Relaxed structures from a DFT study of these cases:
- an O vacancy with added H near the interface of amorphous SiO2 on amorphous InGaZnO4
- an O vacancy near the interface of amorphous SiO2 on amorphous InGaZnO4

They can include metastable forms and reference structures, such as a clean host or a free molecule. Learned potentials proposed many of the starting structures, and made any amorphous part.

A periodic cell (Ga20HIn20O149Si35Zn20, charge +1), relaxed in r2SCAN:
245
Lattice="11 0 0 0 11 0 0 0 26.3236" pbc="T T T"
Si 9.325 10.1 0.108
O 4.754 10.299 0.102
O 7.632 9.974 0.198
O 6.733 1.903 0.434
O 9.768 0.57 0.455
O 1.568 7.493 0.532
Zn 8.855 2.171 0.619
O 4.657 3.761 0.593
Zn 0.468 5.806 0.566
Ga 6.292 0.165 0.751
O 2.185 2.52 0.756
In 5.413 5.807 0.925
O 2.102 10.429 0.854
O 9.563 6.056 0.983
O 6.635 7.491 1.163
O 10.023 9.064 1.181
In 8.633 7.597 1.877
Ga 0.943 8.762 1.892
Zn 3.032 3.893 1.994
In 1.943 1.029 2.227
O 9.077 3.292 2.174
O 1.103 4.772 2.189
O 6.08 10.798 2.523
O 4.331 5.429 2.702
Zn 4.66 9.39 2.717
Ga 10.726 3.653 2.849
O 2.763 8.477 2.843
O 0.003 7.532 3.106
O 6.007 2.859 3.192
O 0.757 10.254 3.202
O 0.474 2.048 3.311
O 3.546 10.953 3.376
O 3.162 2.561 3.488
Zn 7.878 2.555 3.45
O 8.164 8.547 3.661
Ga 5.582 4.534 3.804
Zn 3.702 7.011 3.764
Zn 7.483 10.32 3.843
O 7.042 5.65 3.934
Zn 0.86 5.963 3.862
In 5.087 1.212 4.064
O 8.574 0.9 4.193
Ga 2.296 9.835 4.163
O 5.159 8.247 4.313
O 10.416 4.597 4.481
In 10.665 0.644 4.632
In 9.967 8.237 4.784
Zn 6.868 7.427 4.875
O 2.442 6.174 4.973
Ga 2.588 2.204 5.209
O 6.274 10.896 5.317
In 8.447 4.962 5.385
O 1.739 0.573 5.457
O 4.804 4.586 5.48
O 7.344 3.183 5.576
O 2.631 9.04 5.746
O 10.107 9.994 5.786
O 8.621 6.977 5.875
O 4.263 1.844 5.974
Zn 5.111 9.345 6.002
O 0.199 7.143 6.136
O 10.181 1.943 6.247
In 7.993 1.236 6.312
O 1.935 3.568 6.34
Zn 10.937 3.735 6.255
Ga 3.198 5.008 6.291
Ga 1.92 7.549 6.554
Ga 5.711 3.529 6.76
O 6.237 7.967 7.018
O 9.544 4.808 7.29
In 2.105 10.539 7.309
O 2.972 6.361 7.509
Ga 9.973 6.708 7.487
O 6.222 1.857 7.58
O 4.282 10.153 7.593
Ga 4.615 0.97 7.742
O 6.678 4.917 7.681
Zn 9.973 9.963 7.721
O 7.957 10.702 7.869
O 4.13 3.962 7.956
Ga 7.479 8.875 8.022
Zn 10.543 1.776 8.247
O 1.643 8.672 8.231
Zn 5.637 6.534 8.334
O 9.213 8.233 8.28
O 0.376 0.056 8.41
O 2.86 1.326 8.396
O 8.658 2.22 8.372
Ga 2.516 3.138 8.476
Ga 8.04 3.976 8.584
O 0.686 3.328 8.844
O 0.314 6.269 8.811
Ga 7.141 1.208 9.236
In 2.223 7.013 9.45
O 4.346 7.506 9.531
Ga 10.752 4.75 9.629
O 5.19 0.632 9.667
O 6.841 8.889 9.761
In 4.797 9.53 9.807
O 6.828 3.092 9.873
O 8.914 4.975 9.886
Zn 5.118 3.916 9.952
Zn 0.973 9.699 9.973
O 3.292 3.239 10.322
O 6.06 5.762 10.498
O 2.892 10.147 10.728
O 7.781 0.56 10.849
In 3.28 1.17 10.841
H 3.142 5.868 10.828
O 10.351 10.339 10.799
In 8.427 9.503 11.009
O 1.37 8.069 11.134
Ga 7.831 5.767 11.214
O 0.457 4.983 11.332
Ga 4.647 6.657 11.35
O 9.729 2.549 11.358
Zn 1.973 3.803 11.597
Ga 10.57 0.946 11.718
O 8.824 7.261 11.67
O 1.301 1.747 11.802
In 7.689 2.504 11.778
O 4.742 8.446 12.029
O 5.641 2.469 12.262
In 0.189 6.893 12.386
Zn 10.303 3.908 12.609
O 7.645 4.529 12.57
In 2.686 8.981 12.733
O 7.602 9.438 12.944
O 3.543 1.082 12.977
O 4.494 5.601 13.005
O 9.909 0.107 13.307
O 2.177 6.842 13.383
Si 5.048 1.496 13.466
O 2.355 4.108 13.461
Ga 5.741 9.153 13.521
O 5.879 0.098 13.559
Zn 8.505 7.816 13.599
O 10.405 8.439 13.601
O 10.184 5.549 13.659
O 1.34 10.279 13.706
Zn 7.87 0.176 13.788
In 5.958 4.159 13.871
Si 3.051 5.543 13.861
In 1.821 1.915 13.965
O 8.155 2.073 14.01
O 10.794 2.68 14.064
Si 10.797 9.944 14.06
O 6.538 7.652 14.357
O 4.04 9.207 14.484
O 5.069 2.482 14.718
Si 9.428 2.535 14.943
Si 9.713 5.456 15.207
O 3.404 5.587 15.44
O 8.595 6.65 15.398
O 9.051 4.018 15.499
O 6.342 5.224 15.52
Si 6.927 6.681 15.605
O 10.31 10.048 15.619
O 2.065 1.996 15.936
Si 4.02 9.679 16.06
O 9.707 1.552 16.188
O 10.981 5.689 16.151
O 5.359 10.57 16.23
O 7.864 10.773 16.413
O 2.708 10.508 16.469
Si 9.473 0.009 16.613
O 4.376 3.71 17.039
Si 3.556 5.077 16.98
O 6.588 7.368 17.019
Si 2.433 0.991 17.116
O 4.176 8.449 17.078
Si 6.479 0.165 17.215
O 6.279 1.761 17.377
O 2.056 4.901 17.589
Si 0.551 5.483 17.642
Si 4.933 2.505 17.93
O 4.395 6.09 17.936
Si 5.203 7.478 17.863
O 3.754 1.396 17.982
O 9.896 10.744 18.136
O 1.23 0.922 18.19
O 0.558 6.967 18.293
O 10.566 4.517 18.496
O 6.443 10.495 18.688
Si 10.886 0.686 19.025
O 10.042 2.044 19.284
O 5.694 8.054 19.305
O 5.327 3.07 19.404
O 2.587 8.076 19.61
Si 1.143 7.349 19.736
Si 10.321 3.549 19.77
Si 5.839 9.584 19.878
O 4.315 9.956 20.303
O 3.104 3.967 20.44
O 0.244 10.993 20.427
O 0.151 8.361 20.513
O 1.333 5.993 20.581
O 0.639 3.48 20.692
Si 4.689 3.834 20.663
O 9.103 4.096 20.714
O 5.231 5.355 20.849
Si 3.316 8.818 20.861
Si 1.762 4.537 21.105
O 6.695 9.757 21.233
Si 0.588 9.704 21.323
O 2.162 9.577 21.701
O 4.051 7.666 21.752
O 4.971 3.011 22.026
Si 5.005 6.398 22.065
Si 8.823 3.949 22.302
O 6.48 6.932 22.416
O 7.545 3.012 22.566
O 1.918 4.682 22.703
O 10.811 9.816 22.713
Si 6.729 10.349 22.763
O 6.053 0.817 22.863
O 8.894 8.025 22.863
Si 6.103 2.415 23.005
O 10.167 3.411 23.021
O 8.539 5.393 23.056
O 8.31 10.589 23.082
Si 7.844 6.869 23.234
O 4.367 5.559 23.329
Si 9.42 9.472 23.41
O 6.068 9.353 23.832
Si 2.92 5.054 23.9
O 5.766 2.861 24.535
Si 10.58 3.432 24.592
O 2.359 6.347 24.725
O 2.979 3.702 24.814
O 7.562 6.921 24.844
O 0.749 2.348 24.854
O 9.69 9.442 24.997
O 2.836 9.093 25.099
O 2.997 0.922 25.169
O 10.916 4.927 25.179
O 9.143 3.17 25.341
Si 2.259 2.376 25.457
In 8.714 5.267 25.63
In 6.183 8.46 25.638
Si 2.76 7.573 25.71
Si 3.155 10.473 25.93
Si 5.954 3.211 26.102
O 4.314 7.276 26.183
O 6.886 4.551 26.318

A periodic cell (Ga20HIn20O149Si35Zn20, charge +3), relaxed in r2SCAN:
245
Lattice="11 0 0 0 11 0 0 0 26.3236" pbc="T T T"
Si 9.324 10.103 0.113
O 7.636 9.966 0.199
O 4.736 10.269 0.166
O 6.739 1.891 0.442
O 9.753 0.563 0.548
O 1.569 7.469 0.54
Zn 8.842 2.173 0.638
O 4.671 3.748 0.61
Zn 0.469 5.79 0.566
Ga 6.293 0.154 0.758
O 2.185 2.501 0.77
In 5.418 5.796 0.919
O 2.073 10.394 0.871
O 9.557 6.025 0.989
O 6.613 7.497 1.182
O 10.027 9.049 1.167
In 8.62 7.589 1.847
Ga 0.951 8.758 1.871
Zn 3.044 3.871 1.987
In 1.937 1.012 2.235
O 9.082 3.265 2.212
O 1.105 4.753 2.196
O 6.09 10.794 2.539
O 4.331 5.416 2.705
Zn 4.667 9.375 2.68
O 2.786 8.454 2.841
Ga 10.742 3.637 2.867
O 0.025 7.525 3.104
O 6.013 2.835 3.215
O 0.758 10.231 3.226
O 0.474 2.028 3.338
O 3.544 10.935 3.379
O 3.165 2.549 3.503
Zn 7.875 2.534 3.481
O 8.178 8.541 3.645
Ga 5.576 4.516 3.797
Zn 0.878 5.952 3.844
Zn 3.718 6.992 3.763
Zn 7.488 10.306 3.847
O 7.046 5.623 3.923
In 5.079 1.188 4.066
Ga 2.309 9.794 4.149
O 8.577 0.886 4.228
O 5.171 8.239 4.322
O 10.434 4.574 4.505
In 10.675 0.617 4.654
Zn 6.88 7.412 4.825
In 9.978 8.225 4.77
O 2.442 6.174 4.991
Ga 2.594 2.199 5.224
O 6.285 10.877 5.336
In 8.458 4.95 5.361
O 1.73 0.582 5.491
O 4.809 4.569 5.48
O 7.359 3.164 5.598
O 2.635 9.039 5.754
O 10.081 9.977 5.8
O 8.61 6.971 5.863
O 4.272 1.825 5.991
Zn 5.115 9.312 6.015
O 0.197 7.152 6.152
In 7.968 1.196 6.335
O 10.174 1.913 6.296
Zn 10.938 3.719 6.28
Ga 3.217 5.007 6.307
O 1.944 3.568 6.365
Ga 1.937 7.523 6.524
Ga 5.719 3.503 6.742
O 6.199 7.945 7.083
O 9.511 4.79 7.287
In 2.109 10.52 7.309
O 3.067 6.409 7.5
Ga 9.955 6.692 7.48
O 6.224 1.849 7.604
O 4.288 10.127 7.615
O 6.637 4.878 7.73
Zn 9.948 9.926 7.723
Ga 4.62 0.949 7.758
O 7.943 10.68 7.918
O 4.117 3.952 7.958
Ga 7.456 8.848 8.063
O 1.642 8.663 8.248
Zn 10.528 1.739 8.274
Zn 5.566 6.51 8.329
O 9.192 8.203 8.305
O 0.36 0.018 8.438
O 2.854 1.295 8.408
O 8.661 2.205 8.409
Ga 2.507 3.111 8.464
Ga 8.048 3.974 8.578
O 0.677 3.292 8.836
O 0.31 6.224 8.776
Ga 7.12 1.194 9.273
In 2.193 6.982 9.435
Ga 10.767 4.716 9.632
O 5.205 0.62 9.682
O 4.305 7.45 9.684
O 6.809 8.876 9.805
In 4.77 9.532 9.815
O 6.848 3.074 9.91
Zn 5.137 3.894 9.852
O 8.936 4.941 9.9
Zn 0.936 9.651 9.956
O 3.326 3.186 10.31
O 6.126 5.782 10.503
H 2.919 5.672 10.618
O 2.87 10.118 10.722
In 3.174 1.157 10.838
O 10.32 10.299 10.789
O 7.802 0.568 10.901
In 8.404 9.47 11.037
O 1.337 8.067 11.124
Ga 7.887 5.765 11.216
O 0.45 4.987 11.337
O 9.776 2.52 11.389
Ga 4.867 6.785 11.414
Zn 2.293 4.306 11.468
Ga 10.577 0.885 11.742
O 8.835 7.282 11.693
O 1.283 1.614 11.832
In 7.749 2.555 11.812
O 4.794 8.543 12.07
O 5.704 2.502 12.331
In 0.146 6.912 12.387
Zn 10.493 3.858 12.615
O 7.648 4.568 12.591
In 2.683 9.003 12.738
O 3.583 1.055 12.949
O 4.477 5.668 12.926
O 7.603 9.456 12.995
O 9.896 0.072 13.326
O 2.377 4.175 13.393
O 2.172 6.893 13.372
Si 5.055 1.5 13.477
O 5.919 0.136 13.642
Zn 8.493 7.828 13.64
O 10.384 8.424 13.644
Ga 5.739 9.204 13.599
O 10.213 5.517 13.657
O 1.33 10.246 13.732
Zn 7.905 0.194 13.831
In 5.957 4.2 13.845
In 1.86 1.968 13.89
Si 3.055 5.608 13.855
O 8.176 2.091 14.024
O 10.82 2.673 14.098
Si 10.795 9.925 14.106
O 6.525 7.638 14.339
O 4.034 9.229 14.511
O 4.987 2.548 14.689
Si 9.442 2.549 14.972
Si 9.728 5.459 15.205
O 3.448 5.609 15.415
O 8.587 6.645 15.371
O 9.062 4.027 15.517
O 6.33 5.226 15.512
Si 6.924 6.682 15.609
O 10.301 10.047 15.653
O 2.157 2.017 15.864
Si 4.005 9.692 16.096
O 9.713 1.554 16.202
O 10.979 5.721 16.158
O 5.35 10.575 16.257
O 7.859 10.788 16.423
O 2.693 10.528 16.492
Si 9.467 0.016 16.646
O 4.4 3.729 17.021
Si 3.569 5.092 16.969
O 6.577 7.383 17.006
Si 2.434 1.028 17.097
O 4.16 8.455 17.099
Si 6.475 0.175 17.239
O 6.266 1.774 17.372
O 2.062 4.907 17.543
Si 0.56 5.501 17.647
Si 4.935 2.531 17.942
O 4.403 6.096 17.932
Si 5.202 7.491 17.877
O 3.736 1.438 17.982
O 1.177 1.028 18.102
O 9.893 10.765 18.166
O 0.589 6.977 18.303
O 10.583 4.528 18.499
O 6.443 10.514 18.711
Si 10.891 0.732 19.021
O 10.026 2.068 19.308
O 5.71 8.064 19.308
O 5.325 3.098 19.409
O 2.607 8.06 19.646
Si 10.326 3.576 19.787
Si 1.147 7.363 19.758
Si 5.843 9.59 19.897
O 4.319 9.954 20.32
O 0.35 0.035 20.388
O 3.109 4.03 20.424
O 0.156 8.405 20.498
O 1.293 6.012 20.623
O 0.649 3.488 20.699
Si 4.688 3.866 20.67
O 9.115 4.137 20.733
O 5.258 5.375 20.871
Si 3.326 8.815 20.895
Si 1.761 4.556 21.116
Si 0.611 9.74 21.309
O 6.699 9.751 21.253
O 2.169 9.572 21.732
O 4.073 7.675 21.79
O 4.95 3.03 22.03
Si 5.025 6.405 22.096
Si 8.823 3.966 22.314
O 6.498 6.944 22.457
O 7.528 3.049 22.57
O 1.934 4.662 22.716
O 10.789 9.892 22.671
O 6.042 0.835 22.841
Si 6.714 10.365 22.773
O 8.916 8.05 22.891
Si 6.09 2.43 22.997
O 10.155 3.394 23.034
O 8.562 5.405 23.106
O 8.289 10.609 23.111
Si 7.869 6.891 23.259
O 4.382 5.556 23.354
Si 9.428 9.514 23.404
Si 2.937 5.033 23.91
O 6.039 9.389 23.856
O 5.763 2.851 24.54
Si 10.592 3.403 24.593
O 2.355 6.314 24.744
O 2.991 3.681 24.83
O 0.76 2.325 24.862
O 7.588 6.949 24.874
O 9.732 9.517 24.99
O 2.835 9.071 25.115
O 3.003 0.896 25.202
O 10.912 4.905 25.185
O 9.165 3.144 25.371
Si 2.27 2.355 25.468
In 8.717 5.258 25.605
In 6.167 8.452 25.635
Si 2.759 7.547 25.713
Si 3.145 10.444 25.953
Si 5.96 3.2 26.101
O 4.315 7.257 26.185
O 6.897 4.539 26.317

A periodic cell (Ga20HIn20O149Si35Zn20, net moment 1 μB), relaxed in r2SCAN:
245
Lattice="11 0 0 0 11 0 0 0 26.3236" pbc="T T T"
Si 9.326 10.101 0.098
O 4.759 10.317 0.078
O 7.634 9.988 0.172
O 9.773 0.574 0.426
O 6.734 1.909 0.413
O 1.564 7.498 0.519
Zn 8.854 2.169 0.62
O 4.652 3.761 0.583
Zn 0.476 5.803 0.562
Ga 6.294 0.174 0.748
O 2.176 2.526 0.741
O 2.109 10.444 0.839
In 5.413 5.815 0.937
O 9.577 6.051 0.986
O 6.652 7.489 1.154
O 10.017 9.064 1.171
In 8.649 7.585 1.901
Ga 0.933 8.754 1.899
Zn 3.023 3.896 1.993
In 1.943 1.032 2.222
O 9.063 3.294 2.168
O 1.1 4.771 2.18
O 6.085 10.797 2.515
O 4.315 5.423 2.697
Zn 4.664 9.385 2.719
Ga 10.719 3.651 2.84
O 2.742 8.473 2.836
O 10.979 7.528 3.103
O 6.004 2.854 3.183
O 0.752 10.255 3.191
O 0.457 2.039 3.288
O 3.549 10.949 3.363
Zn 7.875 2.546 3.458
O 3.153 2.559 3.481
O 8.158 8.543 3.674
Ga 5.579 4.53 3.794
Zn 3.691 7.009 3.752
O 7.039 5.651 3.914
Zn 0.848 5.96 3.86
Zn 7.472 10.314 3.853
In 5.087 1.207 4.067
O 8.569 0.889 4.201
Ga 2.291 9.84 4.154
O 5.148 8.239 4.303
O 10.42 4.59 4.476
In 10.661 0.642 4.631
In 9.957 8.236 4.8
Zn 6.854 7.419 4.874
O 2.433 6.179 4.971
Ga 2.591 2.21 5.209
O 6.259 10.882 5.326
O 1.739 0.578 5.445
In 8.449 4.959 5.363
O 4.805 4.585 5.472
O 7.341 3.177 5.575
O 2.639 9.045 5.737
O 10.146 9.988 5.806
O 8.605 6.972 5.889
O 4.262 1.843 5.98
Zn 5.085 9.333 6.001
O 0.191 7.121 6.138
O 10.181 1.938 6.248
In 7.989 1.225 6.327
O 1.94 3.575 6.343
Zn 10.936 3.73 6.258
Ga 3.203 5.015 6.287
Ga 1.917 7.547 6.525
Ga 5.715 3.518 6.744
O 6.199 7.944 7.024
O 9.525 4.795 7.289
In 2.089 10.544 7.298
O 2.997 6.385 7.498
Ga 9.958 6.695 7.492
O 6.219 1.856 7.591
O 4.267 10.139 7.61
O 6.663 4.897 7.704
Zn 9.96 9.953 7.739
Ga 4.617 0.958 7.757
O 7.949 10.68 7.884
O 4.125 3.969 7.95
Ga 7.458 8.854 8.006
Zn 10.539 1.765 8.248
O 1.621 8.672 8.207
Zn 5.61 6.524 8.339
O 9.194 8.216 8.3
O 0.372 0.049 8.429
O 2.856 1.321 8.404
O 8.655 2.199 8.379
Ga 2.51 3.134 8.461
Ga 8.06 3.97 8.568
O 0.683 3.316 8.824
O 0.307 6.245 8.808
Ga 7.129 1.205 9.268
In 2.192 7.027 9.417
Ga 10.771 4.718 9.643
O 4.298 7.469 9.605
O 5.197 0.632 9.673
O 6.801 8.856 9.746
In 4.773 9.534 9.801
O 6.85 3.095 9.882
Zn 5.142 3.901 9.859
O 8.935 4.942 9.903
Zn 0.973 9.692 9.967
O 3.321 3.228 10.306
O 6.085 5.777 10.498
O 2.884 10.13 10.729
In 3.188 1.178 10.841
O 10.332 10.277 10.793
O 7.802 0.57 10.886
H 3.134 5.804 10.863
In 8.406 9.476 10.954
O 1.371 8.046 11.125
Ga 7.857 5.762 11.211
O 0.521 5.002 11.32
O 9.776 2.536 11.365
Ga 4.726 6.696 11.384
Zn 2.35 4.336 11.511
Ga 10.56 0.89 11.695
O 8.858 7.252 11.667
O 1.28 1.599 11.826
In 7.742 2.567 11.776
O 4.759 8.472 12.052
O 5.698 2.493 12.293
In 0.142 6.908 12.362
Zn 10.54 3.839 12.588
O 7.629 4.571 12.591
In 2.686 8.982 12.729
O 7.584 9.422 12.892
O 3.585 1.088 12.955
O 4.516 5.667 13.037
O 9.922 0.08 13.313
O 2.396 4.174 13.435
O 2.175 6.88 13.403
Si 5.078 1.51 13.467
Ga 5.75 9.181 13.539
O 5.908 0.113 13.589
Zn 7.901 0.194 13.638
O 10.226 5.502 13.637
Zn 8.492 7.83 13.59
O 10.39 8.418 13.633
O 1.349 10.226 13.748
In 1.853 1.935 13.892
In 5.968 4.163 13.874
Si 3.068 5.609 13.898
O 8.187 2.074 13.989
O 10.836 2.668 14.102
Si 10.801 9.922 14.083
O 6.56 7.696 14.403
O 4.051 9.223 14.497
O 5.062 2.494 14.725
Si 9.445 2.526 14.937
Si 9.733 5.434 15.175
O 8.611 6.627 15.375
O 9.063 4.006 15.498
O 6.331 5.242 15.522
O 3.407 5.636 15.475
Si 6.951 6.684 15.616
O 10.303 10.036 15.636
O 2.124 1.981 15.87
O 10.993 5.677 16.137
Si 4.032 9.684 16.071
O 9.697 1.543 16.191
O 5.357 10.593 16.252
O 2.714 10.493 16.506
O 7.867 10.755 16.483
Si 9.471 0.003 16.626
O 4.381 3.733 17.041
Si 3.565 5.103 17.004
Si 2.45 1.006 17.081
O 6.63 7.345 17.051
O 4.215 8.444 17.075
Si 6.479 0.182 17.235
O 6.289 1.782 17.379
O 2.063 4.923 17.607
Si 0.549 5.489 17.631
Si 4.938 2.521 17.922
Si 5.236 7.481 17.874
O 3.758 1.415 17.968
O 4.411 6.101 17.968
O 1.23 0.992 18.143
O 9.932 10.745 18.144
O 0.541 6.976 18.281
O 10.571 4.519 18.488
O 6.411 10.534 18.719
Si 10.917 0.708 19.007
O 10.05 2.046 19.291
O 5.71 8.07 19.316
O 5.323 3.079 19.402
O 2.574 8.079 19.605
Si 1.122 7.365 19.724
Si 10.329 3.555 19.765
Si 5.829 9.599 19.895
O 4.301 9.949 20.323
O 0.323 0.018 20.401
O 3.111 4.026 20.428
O 0.133 8.39 20.488
O 1.296 6.014 20.582
O 0.65 3.493 20.684
Si 4.692 3.846 20.66
O 9.105 4.1 20.701
O 5.272 5.352 20.858
Si 3.305 8.801 20.866
Si 1.759 4.565 21.099
O 6.689 9.769 21.245
Si 0.591 9.72 21.309
O 4.044 7.642 21.741
O 2.152 9.544 21.721
O 4.949 3.007 22.017
Si 5.019 6.394 22.07
Si 8.816 3.957 22.288
O 6.481 6.954 22.424
O 7.527 3.028 22.543
O 1.92 4.704 22.695
O 10.787 9.859 22.68
O 8.897 8.042 22.845
Si 6.718 10.358 22.776
O 6.044 0.828 22.863
Si 6.09 2.426 22.999
O 10.153 3.41 23.01
O 8.54 5.407 23.023
O 8.297 10.602 23.097
Si 7.855 6.88 23.229
O 4.376 5.552 23.326
Si 9.416 9.487 23.403
O 6.055 9.358 23.835
Si 2.922 5.063 23.897
O 5.76 2.878 24.523
Si 10.574 3.439 24.582
O 2.366 6.363 24.711
O 0.747 2.356 24.832
O 2.973 3.709 24.801
O 7.585 6.93 24.837
O 9.704 9.444 24.985
O 2.994 0.931 25.146
O 2.839 9.102 25.09
O 10.916 4.934 25.16
O 9.142 3.175 25.337
Si 2.254 2.381 25.447
In 8.714 5.272 25.645
In 6.189 8.466 25.645
Si 2.762 7.585 25.707
Si 3.159 10.486 25.919
Si 5.95 3.22 26.095
O 4.314 7.283 26.18
O 6.878 4.561 26.302

A periodic cell (Ga20HIn20O149Si35Zn20, charge +1), relaxed in r2SCAN:
245
Lattice="11 0 0 0 11 0 0 0 26.3236" pbc="T T T"
Si 9.336 10.105 0.107
O 4.76 10.297 0.101
O 7.643 9.974 0.192
O 6.734 1.9 0.425
O 9.772 0.572 0.475
O 1.572 7.487 0.532
Zn 8.853 2.173 0.619
O 4.662 3.76 0.59
Zn 0.471 5.799 0.567
Ga 6.299 0.162 0.752
O 2.186 2.517 0.751
In 5.418 5.806 0.926
O 2.108 10.426 0.853
O 9.566 6.049 0.98
O 6.634 7.493 1.163
O 10.031 9.058 1.17
In 8.637 7.597 1.862
Ga 0.946 8.753 1.891
Zn 3.03 3.886 1.991
In 1.943 1.024 2.225
O 9.07 3.283 2.183
O 1.1 4.761 2.189
O 6.084 10.785 2.521
O 4.327 5.418 2.699
Zn 4.663 9.378 2.715
Ga 10.724 3.641 2.849
O 2.769 8.467 2.842
O 0.007 7.522 3.104
O 6.005 2.834 3.191
O 0.76 10.243 3.198
O 0.469 2.033 3.308
O 3.549 10.943 3.372
Zn 7.877 2.534 3.458
O 3.158 2.553 3.487
O 8.169 8.537 3.65
Ga 5.575 4.51 3.794
Zn 3.699 6.997 3.764
Zn 7.478 10.304 3.849
O 7.038 5.626 3.914
Zn 0.858 5.95 3.864
In 5.087 1.192 4.072
O 8.57 0.88 4.207
Ga 2.297 9.828 4.16
O 5.162 8.229 4.316
O 10.419 4.581 4.484
In 10.665 0.629 4.634
Zn 6.868 7.407 4.845
In 9.967 8.223 4.78
O 2.44 6.163 4.978
Ga 2.59 2.197 5.21
O 6.265 10.869 5.325
In 8.445 4.946 5.363
O 1.74 0.565 5.455
O 4.804 4.566 5.471
O 7.344 3.164 5.572
O 2.633 9.032 5.742
O 10.128 9.973 5.791
O 8.604 6.965 5.858
O 4.261 1.827 5.978
Zn 5.103 9.316 6.014
O 0.196 7.121 6.131
In 7.991 1.217 6.327
O 10.183 1.923 6.252
O 1.938 3.565 6.339
Zn 10.935 3.716 6.263
Ga 3.209 5.003 6.3
Ga 1.922 7.535 6.543
Ga 5.711 3.509 6.749
O 6.201 7.937 7.057
O 9.519 4.789 7.272
In 2.091 10.522 7.304
O 3.032 6.388 7.499
Ga 9.964 6.682 7.479
O 6.217 1.845 7.583
O 4.271 10.128 7.61
O 6.662 4.891 7.689
Zn 9.955 9.935 7.725
Ga 4.61 0.95 7.755
O 4.118 3.954 7.947
O 7.953 10.668 7.871
Ga 7.462 8.847 8.032
O 1.633 8.649 8.219
Zn 10.533 1.747 8.255
O 9.196 8.198 8.277
O 0.364 0.026 8.419
O 2.844 1.305 8.387
O 8.65 2.197 8.37
Zn 5.605 6.507 8.351
Ga 2.508 3.117 8.461
Ga 8.049 3.966 8.568
O 0.68 3.305 8.818
O 0.315 6.224 8.778
Ga 7.121 1.208 9.257
In 2.196 6.992 9.438
Ga 10.769 4.714 9.635
O 4.31 7.465 9.647
O 5.187 0.635 9.662
O 6.81 8.871 9.771
In 4.776 9.541 9.811
O 6.848 3.095 9.877
Zn 5.129 3.861 9.923
O 8.935 4.953 9.878
Zn 0.95 9.673 9.971
O 3.308 3.197 10.304
O 6.112 5.782 10.486
H 3.009 5.721 10.69
O 2.878 10.125 10.72
O 10.318 10.292 10.795
O 7.778 0.569 10.865
In 3.163 1.166 10.852
In 8.392 9.506 11.011
O 1.358 8.053 11.124
Ga 7.88 5.759 11.208
O 0.473 5.001 11.324
O 9.757 2.531 11.36
Ga 4.821 6.76 11.394
Zn 2.309 4.332 11.482
Ga 10.553 0.897 11.715
O 8.84 7.27 11.671
O 1.269 1.611 11.826
In 7.728 2.533 11.788
O 4.785 8.525 12.051
O 5.677 2.506 12.269
In 0.14 6.917 12.372
Zn 10.483 3.856 12.589
O 7.639 4.558 12.574
In 2.683 8.991 12.732
O 3.571 1.092 12.954
O 4.497 5.676 12.952
O 7.599 9.454 12.955
O 9.911 0.092 13.326
O 2.394 4.181 13.404
O 2.176 6.891 13.383
Si 5.062 1.527 13.455
O 5.905 0.142 13.59
O 10.206 5.525 13.642
Zn 8.492 7.833 13.605
O 10.389 8.43 13.633
Ga 5.75 9.212 13.563
O 1.344 10.237 13.733
Zn 7.896 0.197 13.789
In 1.845 1.966 13.896
In 5.976 4.173 13.864
Si 3.068 5.614 13.861
O 8.176 2.095 14.007
O 10.823 2.69 14.094
Si 10.801 9.933 14.086
O 6.525 7.676 14.366
O 4.042 9.234 14.493
O 5.046 2.522 14.704
Si 9.443 2.552 14.949
Si 9.722 5.461 15.185
O 3.439 5.628 15.43
O 8.592 6.651 15.369
O 9.059 4.03 15.508
O 6.327 5.245 15.511
Si 6.928 6.696 15.602
O 10.312 10.051 15.642
O 2.111 2.01 15.87
O 10.979 5.715 16.141
Si 4.017 9.699 16.07
O 9.706 1.562 16.192
O 5.359 10.586 16.242
O 7.866 10.784 16.43
O 2.704 10.522 16.486
Si 9.475 0.021 16.625
O 4.387 3.737 17.027
Si 3.571 5.105 16.973
O 6.601 7.377 17.023
Si 2.435 1.027 17.079
O 4.184 8.462 17.08
Si 6.479 0.185 17.222
O 6.279 1.782 17.371
O 2.064 4.928 17.559
Si 0.555 5.505 17.628
Si 4.933 2.528 17.92
O 4.405 6.109 17.94
Si 5.215 7.497 17.864
O 3.746 1.429 17.966
O 1.21 0.996 18.133
O 9.903 10.765 18.149
O 0.568 6.984 18.287
O 10.582 4.533 18.489
O 6.438 10.524 18.7
Si 10.902 0.721 19.011
O 10.042 2.065 19.295
O 5.706 8.074 19.305
O 5.326 3.089 19.396
O 2.595 8.083 19.616
Si 1.143 7.369 19.733
Si 10.33 3.572 19.768
Si 5.842 9.601 19.884
O 4.318 9.964 20.316
O 0.311 0.026 20.4
O 3.112 4.016 20.428
O 0.152 8.395 20.494
O 1.315 6.018 20.591
O 0.65 3.499 20.687
Si 4.695 3.854 20.657
O 9.115 4.126 20.713
O 5.258 5.367 20.854
Si 3.321 8.821 20.87
Si 1.765 4.563 21.102
O 6.701 9.767 21.238
Si 0.601 9.732 21.307
O 2.166 9.573 21.714
O 4.06 7.668 21.757
O 4.965 3.022 22.017
Si 5.02 6.405 22.072
Si 8.828 3.965 22.298
O 6.49 6.947 22.43
O 7.54 3.035 22.553
O 1.927 4.692 22.701
O 10.8 9.861 22.683
Si 6.727 10.362 22.767
O 6.053 0.832 22.854
O 8.906 8.044 22.866
Si 6.101 2.43 22.994
O 10.165 3.413 23.018
O 8.552 5.407 23.062
O 8.304 10.605 23.095
Si 7.859 6.886 23.24
O 4.378 5.561 23.332
Si 9.427 9.497 23.404
O 6.061 9.369 23.836
Si 2.93 5.054 23.899
O 5.77 2.871 24.527
Si 10.584 3.429 24.588
O 2.365 6.345 24.727
O 0.753 2.345 24.847
O 2.983 3.699 24.808
O 7.579 6.937 24.851
O 9.716 9.471 24.989
O 2.841 9.09 25.1
O 3.001 0.919 25.166
O 10.921 4.922 25.177
O 9.148 3.165 25.339
Si 2.263 2.373 25.453
In 8.719 5.265 25.623
In 6.183 8.464 25.637
Si 2.764 7.571 25.711
Si 3.161 10.471 25.928
Si 5.957 3.212 26.096
O 4.318 7.274 26.184
O 6.89 4.552 26.313
